Relaxed point defects in Al5PSi18C20N4 (P1)

Each is one defect in a periodic cell, named by the atoms that it adds and removes. Nearby atoms may have rearranged, and its site needn't be the most stable one. Unless it was free, the lattice is the bulk crystal's, which may come from another functional.

One interstitial P atom (Al20C80N16P5Si72, charge +5), loosely relaxed in r2SCAN:
193
Lattice="0.0003 -12.3267 0.0004 10.6796 6.1631 -0.0032 -0.0042 -0.0006 15.1366" pbc="T T T"
Si 0.029 -9.257 0.007
Si 2.629 -7.706 0.002
Al 0.001 -6.167 0.013
Al 5.348 -6.167 0.01
Si 0.029 -3.081 0.007
Si 5.372 -3.087 0.009
Al 0.004 -0.003 0.002
Si 5.371 3.074 0.009
C 2.666 -4.623 1.833
C 8.008 -4.625 1.826
C 2.666 1.538 1.827
C 8.006 1.537 1.818
C 2.668 -7.705 1.903
C 5.335 -3.083 1.907
C 10.674 -3.084 1.899
C 2.668 -1.54 1.894
C 8.007 -1.54 1.885
C 5.335 3.08 1.907
C 10.673 3.081 1.898
C 8.009 4.621 1.892
C 5.333 -6.167 1.992
C 5.334 -0.004 1.972
C 10.674 -0.004 1.988
C 10.672 6.16 1.978
Si 1.768 -9.242 2.482
Si 4.452 -7.698 2.508
Si 1.758 -6.174 2.494
Si 7.107 -6.175 2.49
Si 4.464 -4.631 2.495
Si 9.805 -4.635 2.499
Si 1.767 -3.065 2.48
Si 7.116 -3.07 2.48
Si 4.45 -1.527 2.504
Si 9.786 -1.536 2.505
Si 1.756 -0.011 2.497
Si 7.098 -0.012 2.489
Si 4.464 1.524 2.493
Si 9.799 1.533 2.493
Si 7.116 3.089 2.48
Si 9.791 4.633 2.509
N 1.778 -9.258 4.263
N 4.443 -7.711 4.324
N 1.798 -6.155 4.306
N 7.143 -6.155 4.277
N 4.43 -4.614 4.308
N 9.77 -4.612 4.282
N 1.777 -3.085 4.262
N 7.124 -3.086 4.258
N 9.776 -1.552 4.291
N 4.445 -1.546 4.29
N 1.796 0.009 4.28
N 7.136 0.008 4.271
N 4.433 1.546 4.277
N 9.764 1.553 4.276
N 7.124 3.069 4.259
N 9.783 4.612 4.294
Al 0.871 -7.723 4.948
Al 6.259 -7.708 4.946
Al 3.566 -6.163 4.934
Al 0.863 -4.602 4.948
Al 6.251 -4.617 4.948
Al 0.878 -10.795 4.982
Al 3.545 -9.27 4.964
Al 8.915 -6.163 4.992
Al 3.544 -3.054 4.963
Al 8.895 -3.083 4.992
Al 0.885 -1.529 4.98
Al 6.233 -1.534 4.971
Al 3.561 0 4.988
Al 8.897 0 4.983
Al 6.226 1.534 4.972
Al 8.895 3.086 4.99
C 3.543 -9.275 6.947
C 0.871 -7.73 6.936
C 6.269 -7.706 6.935
C 0.867 -4.589 6.938
C 6.265 -4.618 6.936
C 3.541 -3.046 6.946
C 6.23 -1.539 6.95
C 0.888 -10.785 6.959
C 8.904 -6.161 6.965
C 8.9 -3.082 6.964
C 0.888 -1.534 6.956
C 3.556 0.002 6.962
C 8.899 0.002 6.958
C 6.229 1.543 6.951
C 8.9 3.087 6.962
C 3.56 -6.16 7.072
Si 4.547 -7.868 7.417
Si 1.59 -6.16 7.415
Si 4.543 -4.457 7.415
Si 1.764 -9.267 7.557
Si 7.149 -6.163 7.556
Si 9.791 -4.623 7.564
Si 1.762 -3.053 7.556
Si 7.14 -3.055 7.552
Si 4.46 -1.507 7.554
Si 9.757 -1.545 7.554
Si 1.777 0.001 7.564
Si 7.118 -0.001 7.554
Si 4.461 1.508 7.554
Si 9.755 1.547 7.552
Si 7.141 3.056 7.55
Si 9.791 4.626 7.564
P 3.563 -6.162 8.827
C 4.389 -7.597 9.44
C 1.903 -6.166 9.437
C 4.39 -4.728 9.434
C 1.76 -9.272 9.467
C 7.151 -6.166 9.471
C 9.793 -4.626 9.468
C 7.113 -3.095 9.46
C 1.756 -3.046 9.465
C 4.441 -1.55 9.466
C 9.806 -1.543 9.465
C 1.774 0 9.474
C 7.116 -0.002 9.468
C 4.442 1.549 9.46
C 9.805 1.544 9.459
C 7.115 3.097 9.459
C 9.792 4.628 9.472
Si -0.001 -12.325 10.114
Si 8.037 -4.611 10.093
Si 10.655 -3.102 10.104
Si 5.382 -3.007 10.12
Si 2.666 -1.511 10.107
Si 8.005 -1.534 10.1
Si 5.348 -0.002 10.111
Si 10.586 0.001 10.132
Si 2.665 1.513 10.094
Si 8.003 1.53 10.087
Si 5.386 2.997 10.12
Si 10.652 3.099 10.104
Si 8.039 4.61 10.106
Si 2.585 -7.856 10.227
Si 5.515 -6.166 10.242
Si 2.578 -4.466 10.211
C -0.002 -12.325 12.017
C 2.67 -10.783 11.971
C -0.003 -9.252 11.992
C 5.329 -9.236 11.979
C 2.671 -7.714 12.036
C 0.015 -6.162 12.006
C 2.666 -4.612 12.011
C 8.011 -4.62 11.97
C 5.327 -3.104 11.979
C 2.671 -1.543 11.996
C 8.014 -1.547 11.99
C 5.334 0.002 12.01
C 8.011 1.546 11.964
C 10.675 3.076 11.988
C 8.014 4.618 11.995
C 5.346 -6.162 12.057
Si 0.903 -10.785 12.627
Si 3.562 -9.282 12.633
Si 3.541 -6.152 12.644
Si 8.888 -6.153 12.618
Si 0.883 -4.604 12.65
Si 6.268 -4.602 12.649
Si 3.56 -3.067 12.633
Si 8.901 -3.095 12.609
Si 0.885 -1.549 12.638
Si 6.233 -1.547 12.632
Si 3.539 0.01 12.619
Si 8.87 0.01 12.614
Si 6.25 1.537 12.622
Si 8.9 3.071 12.609
Si 0.866 -7.73 12.66
Si 6.252 -7.734 12.659
C 0.984 -10.727 14.516
C 3.562 -9.303 14.545
C 0.895 -7.774 14.503
C 6.237 -7.778 14.501
C 3.446 -6.111 14.515
C 8.784 -6.111 14.507
C 0.979 -4.566 14.526
C 6.324 -4.564 14.525
C 3.562 -3.136 14.545
C 8.902 -3.14 14.533
C 0.897 -1.612 14.492
C 6.234 -1.617 14.484
C 3.443 0.052 14.507
C 8.788 0.052 14.502
C 6.321 1.601 14.51
C 8.901 3.025 14.533
P 2.648 -10.794 15.117
Si 7.972 -7.704 15.133
P 2.65 -4.623 15.118
P 7.998 -4.626 15.116
Si 2.621 -1.535 15.134
Si 7.966 -1.545 15.124
Al 5.337 -0.004 15.131
P 7.993 1.54 15.107

One interstitial P atom (Al20C80N16P5Si72, charge +4, atomic moments summing to 0.5 μB), loosely relaxed in r2SCAN:
193
Lattice="0.0003 -12.3267 0.0004 10.6796 6.1631 -0.0032 -0.0042 -0.0006 15.1366" pbc="T T T"
Si 0.03 -9.255 0.004
Al 0.002 -6.165 0.008
Al 5.347 -6.164 0.004
Si 0.03 -3.082 0.004
Si 5.373 -3.085 0.008
Al 0.004 -0.002 -0.001
Si 5.372 3.076 0.006
C 2.667 -4.625 1.833
C 8.008 -4.624 1.827
C 2.666 1.537 1.826
C 8.006 1.537 1.819
C 2.668 -7.705 1.901
C 5.335 -3.084 1.908
C 10.674 -3.085 1.898
C 2.668 -1.54 1.894
C 8.008 -1.541 1.886
C 5.335 3.08 1.906
C 10.674 3.081 1.898
C 8.009 4.622 1.891
C 5.332 -6.167 1.989
C 5.334 -0.004 1.972
C 10.675 -0.004 1.986
C 10.672 6.16 1.977
Si 1.768 -9.242 2.481
Si 4.451 -7.698 2.51
Si 1.758 -6.175 2.497
Si 7.105 -6.174 2.492
Si 4.464 -4.633 2.501
Si 9.805 -4.636 2.5
Si 1.769 -3.066 2.482
Si 7.115 -3.07 2.482
Si 4.451 -1.529 2.507
Si 9.786 -1.536 2.505
Si 1.756 -0.011 2.498
Si 7.098 -0.012 2.49
Si 4.464 1.524 2.493
Si 9.8 1.532 2.493
Si 7.115 3.089 2.48
Si 9.791 4.632 2.51
N 1.777 -9.259 4.261
N 4.441 -7.713 4.322
N 1.799 -6.157 4.305
N 7.141 -6.155 4.277
N 4.428 -4.619 4.311
N 9.77 -4.613 4.282
N 1.779 -3.088 4.263
N 7.123 -3.087 4.259
N 9.776 -1.553 4.289
N 4.445 -1.548 4.291
N 1.796 0.007 4.279
N 7.136 0.008 4.271
N 4.433 1.545 4.275
N 9.765 1.551 4.276
N 7.123 3.07 4.258
N 9.783 4.612 4.294
Al 0.878 -10.796 4.984
Al 3.545 -9.271 4.967
Al 0.871 -7.723 4.953
Al 6.256 -7.708 4.953
Al 3.563 -6.168 4.961
Al 8.913 -6.164 4.995
Al 0.865 -4.606 4.957
Al 6.247 -4.617 4.959
Al 3.547 -3.059 4.974
Al 8.893 -3.083 4.995
Al 0.886 -1.532 4.983
Al 6.233 -1.535 4.977
Al 3.562 -0.002 4.992
Al 8.897 -0.001 4.988
Al 6.225 1.534 4.976
Al 8.895 3.084 4.993
C 3.541 -9.285 6.945
C 0.863 -7.737 6.935
C 6.265 -7.707 6.938
C 0.868 -4.594 6.942
C 6.267 -4.613 6.942
C 0.885 -10.79 6.958
C 8.902 -6.163 6.965
C 8.899 -3.085 6.964
C 3.545 -3.045 6.953
C 0.889 -1.538 6.957
C 6.231 -1.538 6.953
C 3.555 0 6.961
C 8.899 0.001 6.96
C 6.228 1.543 6.952
C 8.9 3.086 6.962
C 3.558 -6.169 7.073
Si 4.543 -7.881 7.436
Si 1.579 -6.172 7.442
Si 4.55 -4.45 7.467
Si 1.762 -9.27 7.56
Si 7.144 -6.16 7.563
Si 9.789 -4.625 7.566
Si 1.767 -3.056 7.563
Si 7.141 -3.056 7.56
Si 4.459 -1.508 7.563
Si 9.755 -1.549 7.559
Si 1.776 -0.002 7.565
Si 7.118 0 7.56
Si 4.458 1.505 7.558
Si 9.758 1.546 7.558
Si 7.14 3.059 7.556
Si 9.79 4.625 7.566
P 3.544 -6.207 8.824
C 4.405 -7.632 9.443
C 1.864 -6.17 9.439
C 4.405 -4.708 9.434
C 1.75 -9.287 9.467
C 7.159 -6.157 9.474
C 9.792 -4.628 9.468
C 7.129 -3.081 9.464
C 1.76 -3.038 9.469
C 4.444 -1.531 9.47
C 9.795 -1.549 9.467
C 1.773 -0.001 9.474
C 7.118 0.002 9.472
C 4.44 1.54 9.462
C 9.803 1.546 9.462
C 7.117 3.098 9.461
C 9.792 4.626 9.474
Si 8.038 -4.604 10.089
Si 10.649 -3.105 10.101
Si 5.392 -2.994 10.109
Si 2.672 -1.509 10.103
Si 8.007 -1.534 10.1
Si -0.001 0.001 10.109
Si 5.346 0.002 10.112
Si 10.595 -0.009 10.114
Si 2.665 1.509 10.091
Si 8.005 1.536 10.086
Si 5.371 3.007 10.1
Si 10.657 3.097 10.101
Si 8.036 4.614 10.103
Si 2.574 -7.864 10.208
Si 5.507 -6.148 10.222
Si 2.595 -4.471 10.191
C -0.002 -12.324 12.016
C 2.67 -10.783 11.97
C 5.33 -9.235 11.973
C 2.669 -7.714 12.024
C 0.013 -6.16 12.002
C 5.348 -6.155 12.049
C 2.669 -4.607 12.003
C 8.012 -4.616 11.97
C -0.003 -3.085 11.991
C 5.333 -3.092 11.981
C 10.675 -3.088 11.988
C 2.673 -1.541 11.997
C 8.014 -1.542 11.994
C 5.337 0.005 12.014
C 8.012 1.549 11.965
C 8.014 4.621 11.995
Si 0.903 -10.784 12.623
Si 3.563 -9.278 12.622
Si 6.248 -7.729 12.649
Si 8.887 -6.15 12.615
Si 3.543 -6.147 12.627
Si 0.888 -4.605 12.64
Si 6.263 -4.596 12.642
Si 3.566 -3.068 12.625
Si 8.899 -3.091 12.606
Si 0.887 -1.549 12.636
Si 6.233 -1.545 12.631
Si 3.541 0.012 12.617
Si 8.874 0.013 12.61
Si 6.25 1.544 12.616
Si 8.901 3.073 12.606
Si 0.867 -7.726 12.651
C 0.984 -10.726 14.516
C 3.563 -9.302 14.54
C 0.895 -7.773 14.498
C 6.237 -7.776 14.497
C 3.446 -6.111 14.507
C 8.784 -6.109 14.507
C 0.981 -4.565 14.522
C 6.324 -4.561 14.523
C 3.564 -3.135 14.543
C 8.902 -3.138 14.535
C 0.898 -1.612 14.493
C 6.236 -1.613 14.488
C 3.444 0.054 14.508
C 8.789 0.054 14.502
C 6.322 1.603 14.509
C 8.901 3.027 14.533
P 2.649 -10.792 15.114
Si 2.625 -7.706 15.133
Si 7.971 -7.702 15.13
P 2.652 -4.623 15.114
P 7.997 -4.624 15.114
Si 2.624 -1.535 15.132
Si 7.967 -1.542 15.124
Al 5.339 -0.002 15.13
P 7.993 1.541 15.105

N in place of one Al atom (Al19C80N17P4Si72, charge +2), loosely relaxed in r2SCAN:
192
Lattice="0.0003 -12.3267 0.0004 10.6796 6.1631 -0.0032 -0.0042 -0.0006 15.1366" pbc="T T T"
N 0.019 -12.314 0.027
Si 2.627 -7.708 -0.002
P 8.054 -4.586 0.004
Si 5.395 -3.089 0.003
Si 10.673 -3.107 0.019
Si 2.63 -1.503 0.016
Al 5.357 -0.006 -0.001
P 2.654 1.486 0.009
Si 5.38 3.069 0
Si 10.666 3.127 0.024
Si 8.011 4.589 0.006
C 0.002 0.003 1.666
C 2.671 -4.622 1.83
C 8.013 -4.617 1.826
C 2.674 1.54 1.829
C 8.008 1.539 1.828
C 0.004 -9.233 1.898
C 5.336 -9.244 1.896
C 2.673 -7.703 1.893
C 8.004 -7.704 1.885
C 0 -3.085 1.9
C 5.343 -3.089 1.897
C 2.677 -1.55 1.89
C 8.012 -1.535 1.894
C 0.003 -6.161 1.966
C 5.334 -6.165 1.973
C 5.338 -0.004 1.977
Si 9.801 -4.604 2.441
Si 1.79 -0.014 2.44
Si 9.779 4.611 2.448
Si 1.779 -9.224 2.498
Si 4.454 -7.693 2.522
Si 1.763 -6.173 2.507
Si 7.093 -6.172 2.501
Si 4.468 -4.634 2.512
Si 1.778 -3.079 2.499
Si 7.114 -3.059 2.498
Si 4.466 -1.535 2.519
Si 9.793 -1.517 2.516
Si 7.101 -0.009 2.512
Si 4.48 1.531 2.511
Si 9.804 1.524 2.504
Si 7.109 3.086 2.494
N 9.797 -4.647 4.206
N 1.756 0.009 4.205
N 9.807 4.653 4.219
N 1.786 -9.25 4.26
N 4.446 -7.712 4.295
N 1.8 -6.153 4.278
N 7.137 -6.152 4.269
N 4.433 -4.611 4.282
N 1.785 -3.09 4.261
N 7.127 -3.091 4.261
N 4.442 -1.553 4.291
N 9.791 -1.549 4.288
N 7.138 0.011 4.284
N 4.429 1.554 4.279
N 9.776 1.556 4.275
N 7.124 3.08 4.259
Al 0.888 -10.783 4.979
Al 3.558 -9.239 5.021
Al 0.896 -7.697 5.004
Al 6.23 -7.699 5.002
Al 3.566 -6.162 5.017
Al 8.904 -6.161 4.987
Al 0.888 -4.624 5.006
Al 6.223 -4.622 5.003
Al 3.557 -3.083 5.021
Al 8.904 -3.086 4.99
Al 0.893 -1.54 4.978
Al 6.233 -1.537 5.008
Al 3.557 0 4.99
Al 8.906 0.003 5.019
Al 6.226 1.543 5.009
Al 8.902 3.095 4.989
C 0.891 -10.783 6.944
C 8.903 -6.159 6.949
C 0.891 -1.536 6.944
C 3.56 -9.24 6.977
C 0.894 -7.7 6.964
C 6.232 -7.698 6.962
C 3.562 -6.159 6.975
C 0.891 -4.618 6.966
C 6.23 -4.619 6.963
C 3.559 -3.079 6.977
C 8.903 -3.081 6.954
C 6.231 -1.538 6.97
C 3.557 0.003 6.955
C 8.903 0.005 6.978
C 6.229 1.547 6.97
C 8.902 3.09 6.954
Si 1.78 -9.242 7.566
Si 4.452 -7.699 7.575
Si 1.781 -6.161 7.573
Si 7.121 -6.16 7.564
Si 4.452 -4.622 7.574
Si 9.792 -4.62 7.553
Si 1.779 -3.077 7.567
Si 7.122 -3.081 7.568
Si 4.448 -1.539 7.574
Si 9.794 -1.539 7.569
Si 1.781 0.002 7.555
Si 7.119 0.003 7.576
Si 4.447 1.543 7.571
Si 9.793 1.546 7.57
Si 7.12 3.09 7.567
Si 9.791 4.627 7.554
C 1.777 -9.243 9.477
C 4.453 -7.701 9.483
C 1.779 -6.162 9.483
C 7.121 -6.161 9.481
C 4.453 -4.622 9.477
C 9.793 -4.621 9.46
C 1.776 -3.075 9.478
C 7.123 -3.081 9.481
C 4.448 -1.537 9.493
C 9.794 -1.539 9.486
C 1.78 0 9.469
C 7.117 0.002 9.486
C 4.447 1.54 9.484
C 9.793 1.548 9.483
C 7.121 3.089 9.481
C 9.791 4.627 9.467
Si 0.001 -12.323 10.056
Si 2.663 -10.784 10.076
Si 0 -9.25 10.083
Si 2.673 -7.703 10.084
Si 8.015 -7.698 10.085
Si 0.003 -6.159 10.101
Si 5.339 -6.161 10.095
Si 2.672 -4.619 10.072
Si 8.017 -4.625 10.072
Si 0 -3.072 10.087
Si 5.34 -3.085 10.087
Si 2.664 -1.54 10.09
Si 8.013 -1.54 10.088
Si 5.338 0.002 10.101
Si 8.01 1.545 10.076
Si 5.337 3.082 10.087
C 0.001 -12.321 11.968
C 2.652 -10.786 11.997
C -0.003 -9.26 12.007
C 2.673 -7.707 11.996
C 0.004 -6.156 12.033
C 5.339 -6.161 12.019
C 2.67 -4.615 11.969
C 8.028 -4.629 11.99
C -0.002 -3.063 12.017
C 5.34 -3.09 12
C 2.657 -1.539 12.03
C 8.014 -1.541 11.999
C 5.336 0.002 12.024
C 8.01 1.547 11.973
C 5.335 3.078 11.998
C 8.024 4.631 12.018
Si 0.873 -10.814 12.594
Si 3.551 -9.256 12.589
Si 0.894 -7.724 12.616
Si 6.232 -7.712 12.617
Si 8.936 -6.155 12.584
Si 3.539 -6.15 12.598
Si 0.911 -4.597 12.606
Si 6.257 -4.624 12.603
Si 3.559 -3.095 12.59
Si 8.898 -3.084 12.592
Si 6.231 -1.555 12.621
Si 0.86 -1.502 12.616
Si 3.546 0.012 12.606
Si 8.882 0.014 12.603
Si 6.246 1.548 12.609
Si 8.896 3.068 12.596
C 3.516 -9.32 14.53
C 0.901 -7.829 14.488
C 6.269 -7.76 14.488
C 3.434 -6.106 14.507
C 6.384 -4.603 14.508
C 0.986 -4.481 14.513
C 3.541 -3.124 14.536
C 8.899 -3.116 14.539
C 6.242 -1.616 14.49
C 3.45 0.045 14.515
C 8.788 0.055 14.507
C 6.324 1.597 14.514
C 8.895 3.014 14.537
C 0.814 -10.944 14.599
C 9.071 -6.126 14.579
C 0.739 -1.352 14.593
Al 0.004 -6.157 15.12
Al 5.342 -6.17 15.133
P 2.653 -4.613 15.12
Si 7.963 -1.525 15.132
P 7.989 1.529 15.116

N in place of one Al atom (Al19C80N17P4Si72, charge -2, atomic moments summing to 1.3 μB), loosely relaxed in r2SCAN:
192
Lattice="0.0003 -12.3267 0.0004 10.6796 6.1631 -0.0032 -0.0042 -0.0006 15.1366" pbc="T T T"
Si 0.02 -9.252 0.003
Al 10.672 -6.165 -0.001
Al 5.33 -0.004 0.002
Si 5.359 3.074 0.004
C 2.639 -10.788 1.818
C 2.666 -7.687 1.835
C 2.658 -4.626 1.813
C 7.987 -4.627 1.796
C 2.664 -1.56 1.838
C 7.994 1.537 1.821
C 5.315 -9.254 1.9
C 7.993 -7.711 1.887
C 5.321 -3.082 1.89
C 10.653 -3.083 1.876
C 7.993 -1.539 1.886
C 10.665 3.078 1.89
C 5.317 -6.172 1.972
C 10.651 -6.169 1.955
C 5.312 0.002 1.978
C 10.662 -0.004 1.969
Si 1.748 -9.21 2.489
Si 4.421 -7.703 2.529
Si 1.754 -6.181 2.497
Si 7.085 -6.173 2.5
Si 4.454 -4.635 2.5
Si 9.794 -4.635 2.54
Si 1.768 -3.068 2.487
Si 7.099 -3.078 2.487
Si 4.422 -1.528 2.526
Si 9.783 -1.541 2.511
Si 1.734 -0.035 2.508
Si 7.076 -0.012 2.5
Si 4.421 1.528 2.519
Si 9.795 1.528 2.5
Si 7.089 3.089 2.489
Si 9.782 4.638 2.511
N 1.819 -9.008 4.144
N 9.58 -4.612 4.217
N 1.847 -0.236 4.167
N 4.423 -7.735 4.303
N 7.102 -6.18 4.273
N 1.779 -6.121 4.271
N 4.418 -4.614 4.275
N 1.764 -3.125 4.256
N 7.086 -3.071 4.256
N 4.431 -1.543 4.299
N 9.752 -1.533 4.286
N 7.111 0.019 4.275
N 4.383 1.549 4.291
N 9.749 1.551 4.276
N 7.096 3.061 4.26
N 9.755 4.595 4.286
Al 3.377 -9.321 5.033
Al 0.873 -7.715 4.965
Al 6.192 -7.712 4.98
Al 3.547 -6.184 4.988
Al 8.921 -6.131 4.964
Al 0.872 -4.623 4.98
Al 6.222 -4.625 4.972
Al 3.537 -3.066 4.99
Al 8.909 -3.11 4.968
Al 0.877 -1.525 4.966
Al 6.198 -1.536 4.979
Al 8.881 -0.002 4.994
Al 3.414 0.056 5.026
Al 6.167 1.54 4.986
Al 8.871 3.085 4.997
N 1.651 -10.766 5.818
C 8.916 -6.166 6.945
C 6.239 -4.621 6.947
C 8.913 -3.075 6.948
C 0.992 -10.785 7.02
C 3.584 -9.222 7.009
C 0.898 -7.699 6.959
C 6.245 -7.699 6.954
C 3.568 -6.161 6.963
C 0.889 -4.621 6.956
C 3.566 -3.082 6.965
C 0.898 -1.544 6.958
C 6.244 -1.543 6.953
C 3.585 -0.019 7.004
C 8.903 0.003 6.962
C 6.23 1.543 6.958
C 8.901 3.082 6.964
Si 7.135 -6.162 7.545
Si 9.794 -4.623 7.513
Si 7.134 -3.082 7.545
Si 1.833 -9.174 7.634
Si 4.471 -7.693 7.569
Si 1.787 -6.159 7.557
Si 4.458 -4.624 7.553
Si 1.786 -3.086 7.557
Si 4.47 -1.55 7.568
Si 9.797 -1.54 7.555
Si 1.833 -0.071 7.631
Si 7.121 -0.001 7.557
Si 4.455 1.541 7.577
Si 9.792 1.54 7.558
Si 7.121 3.083 7.557
Si 9.796 4.624 7.554
C 9.826 -4.624 9.435
C 1.793 -9.231 9.514
C 4.466 -7.694 9.484
C 1.786 -6.164 9.475
C 7.133 -6.163 9.463
C 4.463 -4.624 9.465
C 1.786 -3.081 9.469
C 7.132 -3.082 9.458
C 4.466 -1.549 9.483
C 9.798 -1.539 9.47
C 1.793 -0.014 9.516
C 7.121 -0.001 9.472
C 4.459 1.539 9.483
C 9.796 1.539 9.466
C 7.122 3.083 9.468
C 9.798 4.623 9.47
Si 0.005 -9.243 10.085
Si 2.689 -7.692 10.103
Si 0.004 -6.162 10.092
Si 5.354 -6.159 10.092
Si 2.679 -4.622 10.066
Si 8.029 -4.622 10.052
Si 0.004 -3.086 10.08
Si 5.353 -3.089 10.079
Si 2.689 -1.557 10.102
Si 8.017 -1.543 10.078
Si 0.006 -0.004 10.096
Si 5.345 -0.003 10.098
Si 2.683 1.541 10.092
Si 8.013 1.541 10.068
Si 5.344 3.082 10.087
Si 8.017 4.62 10.078
C 8.019 -4.62 11.949
C -0.003 -12.325 12.009
C -0.004 -9.252 11.983
C 2.68 -7.702 12
C 0 -6.162 12.007
C 5.345 -6.161 12.005
C 2.672 -4.619 11.955
C -0.002 -3.089 11.98
C 5.344 -3.091 11.977
C 2.679 -1.551 11.999
C 8.014 -1.543 11.986
C 5.34 0 12.013
C 2.671 1.544 11.975
C 8.009 1.543 11.962
C 5.339 3.076 11.986
C 8.013 4.617 11.986
Si 0.904 -10.78 12.615
Si 3.563 -9.256 12.6
Si 0.889 -7.718 12.621
Si 6.229 -7.718 12.622
Si 8.88 -6.155 12.599
Si 3.548 -6.146 12.599
Si 0.908 -4.617 12.606
Si 6.251 -4.617 12.601
Si 3.567 -3.1 12.59
Si 8.899 -3.093 12.589
Si 0.889 -1.557 12.62
Si 6.229 -1.557 12.62
Si 3.543 0.009 12.609
Si 8.882 0.01 12.6
Si 6.244 1.546 12.611
Si 8.9 3.069 12.589
C 0.974 -10.728 14.507
C 3.555 -9.304 14.527
C 0.891 -7.777 14.477
C 6.229 -7.778 14.485
C 3.445 -6.103 14.484
C 8.773 -6.112 14.492
C 0.98 -4.566 14.505
C 6.315 -4.566 14.494
C 3.561 -3.146 14.513
C 8.89 -3.139 14.519
C 0.89 -1.612 14.477
C 6.229 -1.611 14.483
C 3.438 0.053 14.498
C 8.779 0.051 14.498
C 6.316 1.597 14.51
C 8.895 3.024 14.526
P 2.64 -10.79 15.12
Si 2.626 -7.694 15.11
Si 7.957 -7.703 15.127
Al -0.003 -6.17 15.132
Al 5.332 -6.166 15.133
P 2.652 -4.626 15.103
P 7.978 -4.627 15.107
Si 0.024 -3.087 15.134
Si 5.36 -3.091 15.132
Si 2.625 -1.551 15.112
Si 7.957 -1.544 15.126
P 7.984 1.536 15.108
